Relaxed structures: P213 ZrOS(110) on P63/mmc MoS2(0001)

2 cells of ZrOS(110) on 10 of MoS2(0001), with [001] along [1-100]; the film is strained by −1.7% and −3.7% in the plane and +2.9% along its normal. The learned potential PET-MAD placed the film on the substrate, for up to three pairs of terminations. DFT then relaxed up to 6 Å on each side of the interface, with the rest of the substrate held and the rest of the film rigid, and the same atoms of each slab alone.

The interface (40 Mo, 40 O, 120 S and 40 Zr atoms), relaxed in r2SCAN+rVV10:
240
Lattice="0 5.4989 0 -15.8738 0 0 0 0 57.6" pbc="T T F"
S -14.288 0.918 6.558
S -11.113 0.918 6.558
S -7.938 0.918 6.558
S -4.763 0.918 6.558
S -1.589 0.918 6.558
S -12.7 3.667 6.558
S -9.525 3.667 6.558
S -6.351 3.667 6.558
S -3.176 3.667 6.558
S -0.001 3.667 6.558
Mo -12.701 1.833 8.114
Mo -9.527 1.833 8.114
Mo -6.352 1.833 8.114
Mo -3.177 1.833 8.114
Mo -0.002 1.833 8.114
Mo -14.289 4.583 8.114
Mo -11.114 4.583 8.114
Mo -7.939 4.583 8.114
Mo -4.764 4.583 8.114
Mo -1.59 4.583 8.114
S -14.289 0.918 9.669
S -11.114 0.918 9.669
S -7.939 0.918 9.669
S -4.764 0.918 9.669
S -1.589 0.918 9.669
S -12.701 3.668 9.669
S -9.526 3.668 9.669
S -6.352 3.668 9.669
S -3.177 3.668 9.669
S -0.002 3.668 9.669
S -12.699 1.833 12.719
S -9.524 1.833 12.719
S -6.349 1.833 12.719
S -3.175 1.833 12.719
S 0 1.833 12.719
S -14.287 4.582 12.719
S -11.112 4.582 12.719
S -7.937 4.582 12.719
S -4.762 4.582 12.719
S -1.587 4.582 12.719
Mo -14.287 0.916 14.275
Mo -11.112 0.916 14.275
Mo -7.937 0.916 14.275
Mo -4.762 0.916 14.275
Mo -1.587 0.916 14.275
Mo -12.699 3.666 14.275
Mo -9.524 3.666 14.275
Mo -6.349 3.666 14.275
Mo -3.175 3.666 14.275
Mo 0 3.666 14.275
S -12.699 1.833 15.83
S -9.524 1.833 15.83
S -6.349 1.833 15.83
S -3.175 1.833 15.83
S 0 1.833 15.83
S -14.287 4.582 15.83
S -11.112 4.582 15.83
S -7.937 4.582 15.83
S -4.762 4.582 15.83
S -1.587 4.582 15.83
S -14.287 0.916 18.92
S -11.112 0.916 18.92
S -7.937 0.916 18.92
S -4.762 0.916 18.92
S -1.587 0.916 18.92
S -12.699 3.666 18.92
S -9.524 3.666 18.92
S -6.349 3.666 18.92
S -3.175 3.666 18.92
S 0 3.666 18.92
Mo -12.699 1.833 20.476
Mo -9.524 1.833 20.476
Mo -6.349 1.833 20.476
Mo -3.175 1.833 20.476
Mo 0 1.833 20.476
Mo -14.287 4.582 20.476
Mo -11.112 4.582 20.476
Mo -7.937 4.582 20.476
Mo -4.762 4.582 20.476
Mo -1.587 4.582 20.476
S -14.287 0.916 22.032
S -11.112 0.916 22.032
S -7.937 0.916 22.032
S -4.762 0.916 22.032
S -1.587 0.916 22.032
S -12.699 3.666 22.032
S -9.524 3.666 22.032
S -6.349 3.666 22.032
S -3.175 3.666 22.032
S 0 3.666 22.032
S -15.871 1.817 25.096
S -12.699 1.818 25.087
S -9.524 1.84 25.09
S -6.346 1.844 25.074
S -3.169 1.833 25.087
S -14.288 4.584 25.077
S -11.107 4.589 25.077
S -7.942 4.6 25.077
S -4.752 4.598 25.072
S -1.583 4.584 25.079
Mo -11.106 0.915 26.645
Mo -7.932 0.93 26.637
Mo -4.76 0.925 26.638
Mo -1.59 0.911 26.648
Mo -15.871 3.657 26.629
Mo -12.697 3.662 26.619
Mo -9.523 3.676 26.637
Mo -6.344 3.69 26.617
Mo -3.174 3.67 26.631
Mo -14.283 0.905 26.657
S -12.686 1.842 28.191
S -9.512 1.845 28.209
S -3.181 1.844 28.204
S -0.009 1.827 28.215
S -6.346 1.874 28.161
S -14.281 4.553 28.18
S -11.122 4.574 28.182
S -7.932 4.592 28.191
S -4.757 4.588 28.189
S -1.579 4.567 28.179
S -13.974 0.612 30.981
S -6.054 0.564 30.963
S -10.415 5.241 31.349
S -2.484 5.258 31.31
O -12.921 3.299 31.7
O -4.992 3.275 31.693
Zr -8.358 0.975 31.846
Zr -0.415 0.992 31.822
Zr -11.803 1.797 32.249
Zr -3.862 1.784 32.236
O -9.773 2.445 32.283
O -1.835 2.452 32.275
O -15.817 4.931 32.946
Zr -13.748 4.488 33.014
Zr -5.806 4.471 33.011
O -7.871 4.923 32.971
O -12.539 0.539 33.676
O -4.603 0.532 33.668
S -15.117 2.272 33.783
S -7.178 2.264 33.789
Zr -9.304 3.739 33.806
Zr -1.365 3.742 33.802
S -3.852 3.245 34.419
S -11.794 3.251 34.426
S -9.816 0.518 35.077
S -1.879 0.517 35.074
Zr -12.369 0.984 35.72
Zr -4.434 0.982 35.715
O -9.076 3.287 35.823
O -1.139 3.288 35.821
S -14.458 5.025 35.757
S -6.519 5.023 35.761
Zr -15.734 1.775 36.392
Zr -7.795 1.774 36.393
O -13.746 2.257 36.576
O -5.809 2.257 36.576
O -11.826 5.01 37.075
O -3.889 5.01 37.075
Zr -9.83 4.525 37.272
Zr -1.893 4.525 37.272
O -8.569 0.545 37.844
O -0.632 0.545 37.844
S -11.119 2.281 37.886
S -3.182 2.281 37.886
Zr -13.22 3.748 37.914
Zr -5.283 3.748 37.914
S -15.765 3.25 38.537
S -7.828 3.25 38.537
S -13.78 0.496 39.26
S -5.843 0.496 39.26
Zr -8.382 0.999 39.882
Zr -0.445 0.999 39.882
S -10.482 5.03 39.912
S -2.545 5.03 39.912
O -13.039 3.29 39.953
O -5.102 3.29 39.953
Zr -11.776 1.777 40.527
Zr -3.839 1.777 40.527
O -9.778 2.257 40.728
O -1.841 2.257 40.728
O -15.794 5.01 41.227
O -7.857 5.01 41.227
Zr -13.799 4.525 41.423
Zr -5.862 4.525 41.423
O -12.538 0.545 41.996
O -4.601 0.545 41.996
S -15.088 2.281 42.038
S -7.151 2.281 42.038
Zr -9.252 3.748 42.066
Zr -1.315 3.748 42.066
S -11.796 3.25 42.689
S -3.86 3.25 42.689
S -9.812 0.496 43.412
S -1.875 0.496 43.412
Zr -12.35 0.999 44.034
Zr -4.413 0.999 44.034
O -9.071 3.29 44.104
O -1.134 3.29 44.104
S -14.45 5.03 44.064
S -6.514 5.03 44.064
Zr -15.744 1.777 44.679
Zr -7.807 1.777 44.679
O -13.746 2.257 44.88
O -5.809 2.257 44.88
O -11.826 5.01 45.379
O -3.889 5.01 45.379
Zr -9.83 4.525 45.575
Zr -1.893 4.525 45.575
O -8.544 0.533 46.12
O -0.607 0.533 46.12
S -11.102 2.281 46.214
S -3.165 2.281 46.214
Zr -13.191 3.726 46.253
Zr -5.254 3.726 46.253
S -15.746 3.273 46.891
S -7.809 3.273 46.891
S -13.757 0.512 47.547
S -5.82 0.512 47.547
Zr -8.323 0.988 48.124
Zr -0.386 0.988 48.124
S -10.437 5.037 48.167
S -2.5 5.037 48.167
O -13.021 3.308 48.331
O -5.084 3.308 48.331
Zr -11.782 1.781 48.977
Zr -3.845 1.781 48.977
O -9.7 2.173 49.054
O -1.763 2.173 49.054
O -15.773 5.284 49.692
O -7.836 5.284 49.692
Zr -13.754 4.587 49.756
Zr -5.816 4.587 49.756
Zr -9.232 3.772 50.138
Zr -1.295 3.772 50.138
O -12.633 0.595 50.274
O -4.696 0.595 50.274
S -15.123 2.679 50.888
S -7.186 2.679 50.888
S -11.508 3.384 51.083
S -3.571 3.384 51.083

The strained slab of P213 ZrOS(110) alone (40 O, 40 S and 40 Zr atoms), relaxed in r2SCAN+rVV10:
120
Lattice="0 5.4989 0 -15.8738 0 0 0 0 33.6" pbc="T T F"
S -14.059 0.61 6.716
S -6.122 0.61 6.716
S -10.441 5.401 6.852
S -2.505 5.401 6.852
O -12.924 3.315 7.506
O -4.987 3.315 7.506
Zr -8.397 0.972 7.634
Zr -0.46 0.972 7.634
Zr -11.819 1.789 8.006
Zr -3.882 1.789 8.006
O -9.797 2.47 8.117
O -1.861 2.47 8.117
O -7.941 4.892 8.739
O -0.004 4.892 8.739
Zr -13.784 4.491 8.793
Zr -5.847 4.491 8.793
O -12.535 0.516 9.44
O -4.598 0.516 9.44
S -15.113 2.248 9.608
S -7.176 2.248 9.608
Zr -9.301 3.688 9.666
Zr -1.364 3.688 9.666
S -11.808 3.23 10.238
S -3.871 3.23 10.238
S -9.821 0.486 10.885
S -1.884 0.486 10.885
Zr -12.372 0.955 11.51
Zr -4.435 0.955 11.51
S -14.46 5.002 11.56
S -6.523 5.002 11.56
O -9.077 3.247 11.668
O -1.14 3.247 11.668
Zr -15.723 1.74 12.216
Zr -7.786 1.74 12.216
O -13.748 2.23 12.397
O -5.811 2.23 12.397
O -11.827 4.982 12.896
O -3.89 4.982 12.896
Zr -9.832 4.498 13.092
Zr -1.895 4.498 13.092
O -8.571 0.518 13.665
O -0.634 0.518 13.665
S -11.12 2.254 13.707
S -3.184 2.254 13.707
Zr -13.222 3.721 13.735
Zr -5.285 3.721 13.735
S -15.766 3.222 14.358
S -7.83 3.222 14.358
S -13.782 0.468 15.081
S -5.845 0.468 15.081
Zr -8.383 0.971 15.703
Zr -0.447 0.971 15.703
S -10.483 5.002 15.733
S -2.547 5.002 15.733
O -13.041 3.262 15.773
O -5.104 3.262 15.773
Zr -11.777 1.749 16.348
Zr -3.84 1.749 16.348
O -9.779 2.23 16.549
O -1.843 2.23 16.549
O -15.796 4.982 17.048
O -7.859 4.982 17.048
Zr -13.8 4.498 17.244
Zr -5.863 4.498 17.244
O -12.539 0.518 17.817
O -4.602 0.518 17.817
S -15.089 2.254 17.859
S -7.152 2.254 17.859
Zr -9.253 3.721 17.887
Zr -1.316 3.721 17.887
S -11.798 3.222 18.51
S -3.861 3.222 18.51
S -9.813 0.468 19.233
S -1.877 0.468 19.233
Zr -12.352 0.971 19.855
Zr -4.415 0.971 19.855
O -9.072 3.262 19.925
O -1.135 3.262 19.925
S -14.452 5.002 19.885
S -6.515 5.002 19.885
Zr -15.746 1.749 20.5
Zr -7.809 1.749 20.5
O -13.748 2.23 20.701
O -5.811 2.23 20.701
O -11.827 4.982 21.2
O -3.89 4.982 21.2
Zr -9.832 4.498 21.396
Zr -1.895 4.498 21.396
O -8.546 0.505 21.941
O -0.609 0.505 21.941
S -11.103 2.254 22.034
S -3.166 2.254 22.034
Zr -13.192 3.698 22.074
Zr -5.255 3.698 22.074
S -15.748 3.245 22.711
S -7.811 3.245 22.711
S -13.759 0.484 23.368
S -5.822 0.484 23.368
Zr -8.324 0.961 23.945
Zr -0.387 0.961 23.945
S -10.438 5.009 23.988
S -2.501 5.009 23.988
O -13.023 3.28 24.152
O -5.086 3.28 24.152
Zr -11.783 1.753 24.797
Zr -3.846 1.753 24.797
O -9.701 2.146 24.875
O -1.764 2.146 24.875
O -15.775 5.256 25.512
O -7.838 5.256 25.512
Zr -13.755 4.559 25.577
Zr -5.818 4.559 25.577
Zr -9.233 3.745 25.959
Zr -1.296 3.745 25.959
O -12.634 0.568 26.095
O -4.698 0.568 26.095
S -15.125 2.652 26.708
S -7.188 2.652 26.708
S -11.509 3.357 26.904
S -3.572 3.357 26.904
